Relaxed structures: P-6m2 WN(0001) on P-6m2 WC(11-20)

2 cells of WN(0001) on 1 of WC(11-20), with [1-210] along [0001]; the film is strained by +2.1% and −0.4% in the plane and −0.5% along its normal. The learned potential PET-MAD placed the film on the substrate, for up to three pairs of terminations. DFT then relaxed up to 6 Å on each side of the interface, with the rest of the substrate held and the rest of the film rigid, and the same atoms of each slab alone.

The interface (8 C, 8 N and 16 W atoms), relaxed in r2SCAN+rVV10:
32
Lattice="2.8329 0 0 0 5.0315 0 0 0 35.84" pbc="T T F"
C 1.417 0.961 6.993
W 0 2.423 6.96
W 0.001 0.006 8.257
C 1.415 3.365 8.289
C 1.415 0.836 9.758
W 0 2.526 9.758
W 0.001 0 11.203
C 1.414 3.351 11.207
C 1.41 0.839 12.652
W 2.826 2.512 12.656
C 1.403 3.349 14.113
W 2.82 5.029 14.102
C 1.409 0.843 15.57
W 2.815 2.511 15.569
W 2.803 0.003 16.992
C 1.382 3.348 17.017
W 2.75 2.674 18.507
W 1.687 0.366 19.351
N 1.76 2.09 20.813
N 0.279 4.65 20.858
W 0.32 2.946 22.066
W 1.715 0.48 22.166
N 1.723 2.14 23.536
N 0.296 4.643 23.574
W 1.711 0.474 24.975
W 0.294 2.989 24.975
N 1.712 2.139 26.332
N 0.295 4.655 26.332
W 1.714 0.443 27.877
W 0.298 2.959 27.877
N 1.713 2.099 28.994
N 0.296 4.615 28.994

The strained slab of P-6m2 WN(0001) alone (8 N and 8 W atoms), relaxed in r2SCAN+rVV10:
16
Lattice="2.8329 0 0 0 5.0315 0 0 0 23.04" pbc="T T F"
W 1.485 0.484 6.68
W 0.069 3 6.679
N 1.485 2.115 8.088
N 0.068 4.63 8.088
W 1.485 0.462 9.471
W 0.069 2.977 9.471
N 1.485 2.125 10.927
N 0.069 4.641 10.927
W 1.485 0.476 12.335
W 0.069 2.992 12.335
N 1.486 2.142 13.693
N 0.07 4.658 13.693
W 1.488 0.446 15.238
W 0.072 2.961 15.238
N 1.487 2.102 16.354
N 0.071 4.617 16.354
